Relaxed structures from a DFT study of S on W's site at the 1/2⟨111⟩ screw dislocation in W (Im-3m)

They can include metastable forms and reference structures, such as a clean host or a free molecule. Learned potentials proposed many of the starting structures, and made any amorphous part.

The defect in the dipole's cell (SW692), relaxed in PBEsol with the first 501 atoms held:
693
Lattice="27.0911 -24.573 1.3645 27.0911 24.573 -1.3645 0 0 8.1959" pbc="T T T"
W 27.739 21.22 -1.048
W 14.846 12.286 -0.56
W 38.057 12.286 -0.622
W 18.725 10.058 -0.394
W 18.725 14.513 -0.394
W 34.188 14.516 -0.444
W 18.73 5.598 -0.292
W 22.596 7.825 -0.271
W 30.321 7.82 -0.297
W 26.46 10.053 -0.285
W 22.595 12.285 -0.315
W 30.324 12.285 -0.341
W 26.46 14.517 -0.285
W 22.596 16.746 -0.27
W 30.321 16.75 -0.297
W 26.457 5.587 -0.202
W 26.457 18.983 -0.201
W 30.312 21.222 -0.164
W 18.73 1.13 -0.056
W 9.648 3.382 -0.082
W 22.593 3.359 -0.137
W 26.447 1.117 -0.048
W 26.448 23.455 -0.047
W 9.663 7.834 0.073
W 18.719 -3.354 0.215
W 14.889 -1.138 0.218
W 13.558 5.616 0.33
W 13.552 10.061 0.293
W 4.501 -1.111 0.377
W 50.966 -1.122 0.412
W 36.767 14.515 0.355
W 14.84 -5.6 0.491
W 8.349 1.134 0.536
W 17.436 7.83 0.506
W 17.432 12.285 0.46
W 32.9 12.285 0.502
W 32.897 16.749 0.546
W 4.494 3.365 0.618
W 21.306 10.056 0.584
W 29.036 10.053 0.603
W 25.172 12.285 0.616
W 21.306 14.514 0.584
W 29.035 14.518 0.603
W 13.577 1.143 0.677
W 17.444 3.369 0.681
W 21.307 5.595 0.679
W 29.031 5.586 0.688
W 25.172 7.822 0.658
W 25.172 16.748 0.659
W 21.307 18.976 0.68
W 29.031 18.985 0.689
W 10.966 -7.831 0.756
W 10.956 -3.378 0.835
W 25.167 3.355 0.781
W 25.166 21.217 0.783
W 21.302 1.125 0.865
W 8.365 5.604 0.854
W 7.092 -5.594 1.009
W 17.446 -1.116 1.026
W 25.157 -1.118 0.955
W 25.147 -18.984 1.107
W 25.147 -5.588 1.108
W 21.292 -3.351 1.072
W 12.257 3.415 1.137
W 12.257 7.837 1.137
W 32.874 -18.973 1.198
W 21.283 -16.751 1.203
W 29.008 -16.746 1.177
W 25.144 -14.517 1.191
W 21.28 -12.286 1.248
W 29.009 -12.286 1.222
W 25.144 -10.054 1.192
W 21.283 -7.821 1.204
W 29.009 -7.825 1.177
W 49.684 -3.36 1.23
W 7.067 -1.116 1.246
W 32.879 -14.514 1.3
W 32.879 -10.059 1.301
W 17.422 -5.593 1.263
W 16.141 10.059 1.327
W 35.477 12.286 1.317
W 16.141 14.512 1.328
W 17.416 -10.056 1.35
W 13.556 -3.378 1.437
W 3.211 1.126 1.408
W 16.149 5.603 1.419
W 35.476 16.746 1.351
W 13.547 -12.287 1.528
W 36.758 -12.287 1.467
W 13.547 -7.831 1.515
W 20.017 7.828 1.501
W 23.884 10.054 1.53
W 31.611 10.053 1.461
W 20.015 12.285 1.454
W 27.748 12.285 1.518
W 23.884 14.516 1.531
W 31.611 14.518 1.461
W 20.017 16.743 1.502
W 10.935 1.141 1.594
W 7.069 3.37 1.591
W 23.882 5.591 1.617
W 27.747 7.82 1.56
W 27.747 16.75 1.561
W 23.882 18.98 1.618
W 31.605 18.983 1.552
W 40.643 -10.062 1.658
W 16.163 1.133 1.737
W 20.019 3.365 1.655
W 27.739 3.351 1.683
W 27.739 21.22 1.684
W 9.673 -5.6 1.781
W 23.876 1.121 1.778
W 27.728 -23.452 1.859
W 20.012 -1.111 1.896
W 27.729 -1.121 1.861
W 10.956 5.617 1.943
W 23.865 -21.221 1.955
W 27.721 -18.98 2.021
W 27.722 -5.591 2.021
W 23.865 -3.352 1.955
W 23.857 -16.751 2.078
W 31.587 -16.744 2.137
W 27.72 -14.516 2.108
W 23.856 -12.286 2.12
W 27.72 -10.055 2.108
W 23.857 -7.821 2.079
W 31.587 -7.828 2.138
W 19.999 -5.588 2.088
W 5.793 -3.355 2.058
W 16.145 -3.365 2.138
W 9.624 -1.138 2.056
W 38.057 12.286 2.11
W 19.993 -14.518 2.177
W 31.589 -12.286 2.185
W 19.993 -10.054 2.177
W 1.929 -1.114 2.218
W 14.85 7.834 2.201
W 14.846 12.286 2.172
W 35.463 -14.513 2.311
W 16.127 -12.286 2.321
W 35.463 -10.06 2.311
W 16.128 -7.826 2.288
W 5.783 1.13 2.329
W 52.247 1.117 2.321
W 18.725 10.058 2.338
W 18.725 14.513 2.338
W 34.188 14.516 2.288
W 14.865 3.382 2.354
W 18.73 5.598 2.44
W 30.321 7.82 2.435
W 26.46 10.053 2.447
W 22.595 12.285 2.417
W 30.324 12.285 2.391
W 26.46 14.517 2.447
W 30.321 16.75 2.435
W 39.348 -12.287 2.501
W 12.256 -10.059 2.502
W 12.257 -5.603 2.502
W 12.258 -1.144 2.499
W 26.457 5.587 2.53
W 22.596 7.825 2.461
W 22.596 16.746 2.462
W 26.457 18.983 2.531
W 9.648 3.382 2.65
W 22.593 3.359 2.595
W 30.312 21.222 2.568
W 18.73 1.13 2.676
W 26.447 1.117 2.684
W 26.448 23.455 2.685
W 22.584 -1.114 2.787
W 9.663 7.834 2.805
W 26.437 -21.217 2.856
W 8.368 -3.366 2.867
W 18.719 -3.354 2.947
W 26.438 -3.355 2.857
W 22.573 -18.986 2.95
W 30.297 -18.976 2.959
W 26.432 -16.749 2.979
W 22.568 -14.518 3.035
W 26.432 -12.285 3.023
W 22.568 -10.053 3.035
W 26.432 -7.823 2.98
W 22.573 -5.587 2.95
W 14.889 -1.138 2.95
W 13.552 10.061 3.025
W 34.168 -16.743 3.132
W 30.298 -14.515 3.054
W 18.704 -12.286 3.137
W 30.298 -10.057 3.055
W 18.707 -7.823 3.093
W 4.501 -1.111 3.109
W 50.966 -1.122 3.144
W 13.558 5.616 3.062
W 36.767 14.515 3.087
W 34.172 -12.286 3.178
W 14.84 -5.6 3.223
W 17.436 7.83 3.238
W 17.432 12.285 3.192
W 32.9 12.285 3.234
W 38.052 -14.512 3.345
W 14.837 -10.058 3.283
W 8.349 1.134 3.268
W 21.306 10.056 3.316
W 29.036 10.053 3.335
W 25.172 12.285 3.348
W 21.306 14.514 3.316
W 29.035 14.518 3.335
W 32.897 16.749 3.278
W 13.577 1.143 3.409
W 4.494 3.365 3.35
W 17.444 3.369 3.413
W 21.307 5.595 3.411
W 29.031 5.586 3.42
W 25.172 7.822 3.39
W 25.172 16.748 3.391
W 21.307 18.976 3.412
W 29.031 18.985 3.421
W 10.966 -7.831 3.488
W 25.167 3.355 3.513
W 25.166 21.217 3.515
W 10.956 -3.378 3.567
W 21.302 1.125 3.597
W 8.365 5.604 3.586
W 7.092 -5.594 3.741
W 25.157 -1.118 3.687
W 29.011 -21.213 3.774
W 25.147 -18.984 3.839
W 25.147 -5.588 3.84
W 21.292 -3.351 3.804
W 17.446 -1.116 3.758
W 32.874 -18.973 3.93
W 21.283 -16.751 3.935
W 29.008 -16.746 3.909
W 25.144 -14.517 3.923
W 25.144 -10.054 3.924
W 21.283 -7.821 3.936
W 29.009 -7.825 3.909
W 12.257 3.415 3.869
W 12.257 7.837 3.869
W 32.879 -14.514 4.032
W 21.28 -12.286 3.98
W 29.009 -12.286 3.954
W 32.879 -10.059 4.033
W 17.422 -5.593 3.995
W 49.684 -3.36 3.962
W 7.067 -1.116 3.978
W 35.477 12.286 4.049
W 17.416 -10.056 4.082
W 3.211 1.126 4.14
W 16.141 10.059 4.059
W 16.141 14.512 4.06
W 35.476 16.746 4.083
W 36.758 -12.287 4.199
W 13.547 -7.831 4.247
W 13.556 -3.378 4.169
W 16.149 5.603 4.151
W 20.017 7.828 4.233
W 31.611 10.053 4.193
W 20.015 12.285 4.186
W 31.611 14.518 4.193
W 20.017 16.743 4.234
W 13.547 -12.287 4.26
W 10.935 1.141 4.326
W 7.069 3.37 4.323
W 23.882 5.591 4.349
W 27.747 7.82 4.292
W 23.884 10.054 4.262
W 27.748 12.285 4.25
W 23.884 14.516 4.263
W 27.747 16.75 4.293
W 31.605 18.983 4.283
W 40.643 -10.062 4.39
W 20.019 3.365 4.387
W 27.739 3.351 4.415
W 23.882 18.98 4.35
W 27.739 21.22 4.416
W 9.673 -5.6 4.513
W 16.163 1.133 4.469
W 23.876 1.121 4.51
W 27.728 -23.452 4.591
W 20.012 -1.111 4.628
W 27.729 -1.121 4.593
W 23.865 -21.221 4.687
W 23.865 -3.352 4.687
W 10.956 5.617 4.675
W 27.721 -18.98 4.753
W 23.857 -16.751 4.81
W 27.72 -14.516 4.84
W 27.72 -10.055 4.84
W 23.857 -7.821 4.811
W 19.999 -5.588 4.82
W 27.722 -5.591 4.753
W 5.793 -3.355 4.79
W 9.624 -1.138 4.788
W 38.057 12.286 4.842
W 31.587 -16.744 4.869
W 19.993 -14.518 4.909
W 23.856 -12.286 4.852
W 31.589 -12.286 4.917
W 19.993 -10.054 4.909
W 31.587 -7.828 4.87
W 16.145 -3.365 4.87
W 14.85 7.834 4.933
W 14.846 12.286 4.904
W 35.463 -14.513 5.043
W 35.463 -10.06 5.043
W 16.128 -7.827 5.02
W 1.929 -1.114 4.95
W 34.188 14.516 5.02
W 16.127 -12.286 5.053
W 5.783 1.13 5.061
W 52.247 1.117 5.053
W 14.865 3.382 5.086
W 18.725 10.058 5.07
W 22.595 12.285 5.149
W 30.324 12.285 5.123
W 18.725 14.513 5.07
W 39.348 -12.287 5.233
W 12.256 -10.059 5.234
W 12.257 -5.603 5.234
W 12.258 -1.144 5.231
W 18.73 5.598 5.172
W 22.596 7.825 5.193
W 30.321 7.82 5.167
W 26.46 10.053 5.179
W 26.46 14.517 5.179
W 22.596 16.746 5.194
W 30.321 16.75 5.167
W 22.593 3.359 5.327
W 26.457 5.587 5.262
W 26.457 18.983 5.263
W 30.312 21.222 5.3
W 18.73 1.13 5.408
W 26.447 1.117 5.416
W 9.648 3.382 5.382
W 26.448 23.455 5.417
W 22.584 -1.114 5.519
W 9.663 7.834 5.537
W 26.437 -21.217 5.588
W 8.368 -3.366 5.599
W 26.438 -3.355 5.589
W 22.573 -18.986 5.682
W 30.297 -18.976 5.691
W 26.432 -16.749 5.711
W 26.432 -7.823 5.712
W 22.573 -5.587 5.682
W 18.719 -3.354 5.679
W 14.889 -1.138 5.682
W 22.568 -14.518 5.767
W 30.298 -14.515 5.786
W 26.432 -12.285 5.755
W 22.568 -10.053 5.767
W 30.298 -10.057 5.786
W 18.707 -7.823 5.825
W 4.501 -1.111 5.841
W 13.558 5.616 5.794
W 13.552 10.061 5.757
W 36.767 14.515 5.819
W 34.168 -16.743 5.864
W 18.704 -12.286 5.869
W 34.172 -12.286 5.91
W 50.966 -1.122 5.876
W 17.432 12.285 5.924
W 14.837 -10.058 6.015
W 14.84 -5.6 5.955
W 8.349 1.134 6
W 17.436 7.83 5.97
W 21.306 10.056 6.048
W 32.9 12.285 5.966
W 21.306 14.514 6.048
W 32.897 16.749 6.01
W 38.052 -14.512 6.077
W 13.577 1.143 6.141
W 4.494 3.365 6.082
W 17.444 3.369 6.145
W 21.307 5.595 6.143
W 25.172 7.822 6.122
W 29.036 10.053 6.067
W 25.172 12.285 6.08
W 29.035 14.518 6.067
W 25.172 16.748 6.123
W 21.307 18.976 6.144
W 10.966 -7.831 6.22
W 25.167 3.355 6.245
W 29.031 5.586 6.152
W 29.031 18.985 6.153
W 25.166 21.217 6.247
W 10.956 -3.378 6.299
W 21.302 1.125 6.329
W 8.365 5.604 6.318
W 25.157 -1.118 6.419
W 29.011 -21.213 6.506
W 7.092 -5.594 6.473
W 21.292 -3.351 6.536
W 17.446 -1.116 6.49
W 25.147 -18.984 6.571
W 29.008 -16.746 6.641
W 29.009 -7.825 6.641
W 25.147 -5.588 6.572
W 12.257 3.415 6.601
W 12.257 7.837 6.601
W 32.874 -18.973 6.662
W 21.283 -16.751 6.667
W 25.144 -14.517 6.655
W 21.28 -12.286 6.712
W 29.009 -12.286 6.686
W 25.144 -10.054 6.655
W 21.283 -7.821 6.668
W 17.422 -5.593 6.727
W 49.684 -3.36 6.693
W 7.067 -1.116 6.71
W 32.879 -14.514 6.764
W 17.416 -10.056 6.814
W 32.879 -10.059 6.765
W 16.141 10.059 6.791
W 35.477 12.286 6.781
W 16.141 14.512 6.792
W 35.476 16.746 6.815
W 36.758 -12.287 6.931
W 13.556 -3.378 6.901
W 3.211 1.126 6.872
W 16.149 5.603 6.883
W 31.611 10.053 6.925
W 20.015 12.285 6.918
W 31.611 14.518 6.926
W 13.547 -12.287 6.992
W 13.547 -7.831 6.979
W 20.017 7.828 6.965
W 27.747 7.82 7.024
W 23.884 10.054 6.994
W 27.748 12.285 6.982
W 23.884 14.516 6.995
W 20.017 16.743 6.966
W 27.747 16.75 7.025
W 31.605 18.983 7.016
W 40.643 -10.062 7.122
W 10.935 1.141 7.058
W 7.069 3.37 7.055
W 20.019 3.365 7.119
W 27.739 3.351 7.147
W 23.882 5.591 7.081
W 23.882 18.98 7.082
W 9.673 -5.6 7.245
W 16.163 1.133 7.201
W 23.876 1.121 7.242
W 27.728 -23.452 7.323
W 27.729 -1.121 7.325
W 23.865 -21.221 7.419
W 23.865 -3.352 7.419
W 20.012 -1.111 7.36
W 10.956 5.617 7.407
W 27.721 -18.98 7.485
W 23.857 -16.751 7.542
W 23.857 -7.821 7.543
W 27.722 -5.591 7.485
W 5.793 -3.355 7.522
W 9.624 -1.138 7.52
W 31.587 -16.744 7.601
W 19.993 -14.518 7.641
W 27.72 -14.516 7.572
W 23.856 -12.286 7.584
W 31.589 -12.286 7.649
W 19.993 -10.054 7.641
W 27.72 -10.055 7.572
W 31.587 -7.828 7.602
W 19.999 -5.588 7.552
W 16.145 -3.365 7.602
W 1.929 -1.114 7.682
W 14.85 7.834 7.665
W 35.463 -14.513 7.775
W 16.127 -12.286 7.785
W 35.463 -10.06 7.775
W 16.128 -7.827 7.752
W 5.783 1.13 7.793
W 52.247 1.117 7.785
W 14.865 3.382 7.819
W 39.348 -12.287 7.966
W 12.256 -10.059 7.966
W 12.257 -5.603 7.966
W 12.258 -1.144 7.963
W 26.437 -21.217 8.32
W 8.368 -3.366 8.331
W 26.438 -3.355 8.321
W 22.584 -1.114 8.251
W 22.573 -18.986 8.414
W 30.297 -18.976 8.423
W 26.432 -16.749 8.443
W 26.432 -7.823 8.444
W 22.573 -5.587 8.414
W 22.568 -14.518 8.499
W 30.298 -14.515 8.518
W 26.432 -12.285 8.487
W 22.568 -10.053 8.499
W 30.298 -10.057 8.519
W 34.168 -16.743 8.596
W 18.704 -12.286 8.601
W 34.172 -12.286 8.642
W 18.707 -7.823 8.557
W 14.837 -10.058 8.748
W 38.052 -14.512 8.809
W 29.011 -21.213 9.238
W 34.188 10.054 -0.436
W 34.17 1.114 -0.054
W 30.313 3.349 -0.15
W 44.512 5.588 -0.125
W 40.633 3.369 0.08
W 40.637 7.827 0.158
W 34.166 -3.368 0.259
W 47.109 -3.365 0.271
W 38.063 -1.149 0.332
W 43.249 -1.139 0.28
W 36.768 10.055 0.364
W 47.098 1.108 0.498
W 36.761 5.596 0.463
W 38.052 -10.061 0.615
W 38.047 -5.609 0.586
W 32.898 7.82 0.559
W 32.889 3.35 0.729
W 43.237 3.357 0.706
W 47.089 5.587 0.709
W 41.939 -7.833 0.829
W 36.796 1.135 0.81
W 29.021 1.113 0.863
W 43.217 7.822 0.915
W 41.944 -3.366 0.955
W 32.879 -1.133 1
W 45.819 -5.6 1.059
W 29.013 -3.359 1.052
W 39.347 10.057 1.143
W 32.878 -5.597 1.213
W 39.345 5.598 1.168
W 17.415 -14.518 1.349
W 36.751 -3.366 1.317
W 45.815 -1.132 1.26
W 41.909 1.121 1.334
W 36.756 -7.832 1.444
W 49.673 1.113 1.409
W 35.478 7.821 1.374
W 45.807 3.347 1.543
W 35.475 3.349 1.565
W 31.607 5.585 1.567
W 40.648 -5.608 1.688
S 39.073 0.891 1.79
W 31.593 1.109 1.771
W 44.525 -7.831 1.864
W 40.639 -1.109 1.932
W 41.928 5.592 1.85
W 41.927 10.055 1.92
W 31.588 -3.364 2.003
W 44.53 -3.368 2.01
W 35.447 -1.134 1.972
W 38.061 7.821 2.142
W 35.461 -5.599 2.239
W 48.393 -1.128 2.211
W 44.507 1.105 2.303
W 38.077 3.293 2.279
W 34.189 10.053 2.296
W 48.381 3.348 2.421
W 34.185 5.585 2.407
W 39.347 -7.834 2.502
W 39.349 -3.39 2.506
W 30.312 3.35 2.581
W 44.514 5.592 2.605
W 34.153 1.111 2.666
W 43.236 -5.601 2.762
W 30.304 -1.126 2.792
W 40.667 3.361 2.805
W 40.638 7.827 2.889
W 30.299 -5.595 2.967
W 34.164 -3.369 2.99
W 47.108 -3.366 3.002
W 43.239 -1.136 2.999
W 18.706 -16.752 3.085
W 34.17 -7.83 3.139
W 38.01 -1.152 3.081
W 36.768 10.055 3.095
W 47.099 1.108 3.225
W 36.769 5.577 3.184
W 38.052 -10.061 3.347
W 38.05 -5.608 3.315
W 32.899 7.82 3.29
W 43.25 3.364 3.445
W 47.09 5.587 3.441
W 32.881 3.351 3.46
W 41.939 -7.833 3.56
W 29.02 1.113 3.595
W 36.648 1.116 3.592
W 43.218 7.822 3.649
W 41.946 -3.368 3.681
W 32.875 -1.133 3.734
W 45.819 -5.601 3.791
W 29.013 -3.359 3.784
W 32.878 -5.597 3.946
W 39.345 5.584 3.893
W 39.348 10.056 3.875
W 45.822 -1.131 3.988
W 17.415 -14.519 4.081
W 36.75 -3.375 4.053
W 41.99 1.113 4.109
W 49.672 1.112 4.141
W 35.477 7.822 4.102
W 36.756 -7.833 4.176
W 39.263 1.151 4.258
W 45.812 3.348 4.273
W 35.444 3.362 4.302
W 31.604 5.587 4.299
W 40.648 -5.61 4.419
W 31.594 1.108 4.504
W 44.525 -7.832 4.595
W 41.928 5.591 4.575
W 31.588 -3.364 4.736
W 44.533 -3.37 4.739
W 40.677 -1.151 4.668
W 35.438 -1.147 4.715
W 41.928 10.056 4.651
W 48.392 -1.128 4.944
W 38.056 7.824 4.869
W 35.46 -5.603 4.972
W 44.544 1.104 5.038
W 38.02 3.38 5.025
W 34.189 10.054 5.027
W 34.182 5.592 5.14
W 39.348 -7.835 5.234
W 39.351 -3.401 5.233
W 48.382 3.348 5.153
W 30.312 3.349 5.314
W 44.511 5.59 5.338
W 34.162 1.107 5.409
W 43.236 -5.603 5.495
W 30.304 -1.127 5.524
W 40.649 3.365 5.551
W 40.639 7.823 5.618
W 30.298 -5.595 5.698
W 34.17 -3.367 5.726
W 47.108 -3.365 5.734
W 43.267 -1.147 5.735
W 18.706 -16.751 5.818
W 38.041 -1.148 5.799
W 36.768 10.055 5.828
W 34.17 -7.829 5.872
W 36.762 5.597 5.922
W 38.048 -5.609 6.048
W 47.1 1.108 5.959
W 32.898 7.821 6.022
W 38.052 -10.061 6.079
W 32.884 3.348 6.193
W 43.247 3.358 6.174
W 47.09 5.587 6.173
W 41.939 -7.835 6.292
W 29.021 1.112 6.327
W 36.72 1.128 6.287
W 41.957 -3.39 6.415
W 43.217 7.823 6.38
W 45.82 -5.6 6.523
W 29.013 -3.359 6.516
W 32.878 -1.129 6.47
W 39.35 5.614 6.623
W 39.347 10.056 6.606
W 32.877 -5.598 6.678
W 45.822 -1.134 6.726
W 17.415 -14.518 6.813
W 36.751 -3.372 6.79
W 41.983 1.1 6.841
W 35.478 7.822 6.836
W 36.756 -7.833 6.908
W 49.674 1.113 6.874
W 39.293 1.139 6.971
W 45.812 3.348 7.007
W 35.452 3.36 7.031
W 31.605 5.585 7.031
W 40.648 -5.613 7.153
W 31.594 1.108 7.238
W 44.525 -7.83 7.328
W 41.927 5.59 7.314
W 40.691 -1.187 7.364
W 35.463 -1.124 7.445
W 41.927 10.055 7.383
W 31.588 -3.366 7.467
W 44.532 -3.371 7.476
W 38.057 7.829 7.606
W 35.461 -5.599 7.701
W 48.392 -1.128 7.676
W 38.038 3.414 7.732
W 44.527 1.105 7.772
W 48.381 3.348 7.886
W 34.18 5.59 7.873
W 39.347 -7.836 7.966
W 39.348 -3.41 7.963
W 43.237 -5.604 8.229
W 30.304 -1.127 8.256
W 30.299 -5.595 8.431
W 18.705 -16.752 8.549
W 34.17 -7.829 8.604
